Relaxed structures: Pm-3m HoHg(110) on R-3c AlF3(01-12)

4 cells of HoHg(110) on 3 of AlF3(01-12), with [1-10] along [01-1-1]; the film is strained by −1.7% and −3.5% in the plane and +2.1% along its normal. The learned potential PET-MAD placed the film on the substrate, for up to three pairs of terminations. DFT then relaxed up to 6 Å on each side of the interface, with the rest of the substrate held and the rest of the film rigid, and the same atoms of each slab alone.

The strained slab of Pm-3m HoHg(110) alone (20 Hg and 20 Ho atoms), relaxed in r2SCAN+rVV10:
40
Lattice="0 4.9969 0 -14.3854 0 0 0 0 24" pbc="T T F"
Ho -11.172 2.398 6.693
Ho -7.575 2.398 6.692
Ho -3.979 2.398 6.692
Ho -0.383 2.398 6.693
Hg -12.97 4.897 6.844
Hg -9.373 4.897 6.844
Hg -5.777 4.897 6.844
Hg -2.181 4.897 6.845
Hg -12.969 2.399 9.292
Hg -9.372 2.399 9.29
Hg -5.776 2.399 9.29
Hg -2.18 2.399 9.29
Ho -11.171 4.898 9.411
Ho -7.574 4.898 9.412
Ho -3.978 4.898 9.412
Ho -0.382 4.898 9.412
Ho -11.171 2.402 12
Ho -7.575 2.402 12
Ho -3.979 2.402 12
Ho -0.382 2.402 12
Hg -12.97 4.9 12
Hg -9.373 4.9 12
Hg -5.777 4.9 12
Hg -2.181 4.9 12
Ho -11.168 4.892 14.62
Ho -7.571 4.892 14.62
Ho -3.975 4.892 14.62
Ho -0.379 4.892 14.62
Hg -12.966 2.393 14.856
Hg -9.369 2.393 14.856
Hg -5.773 2.393 14.856
Hg -2.176 2.393 14.856
Hg -12.972 4.89 17.268
Hg -9.376 4.89 17.268
Hg -5.779 4.89 17.268
Hg -2.183 4.89 17.268
Ho -11.173 2.39 17.494
Ho -7.577 2.39 17.494
Ho -3.98 2.39 17.494
Ho -0.384 2.39 17.494
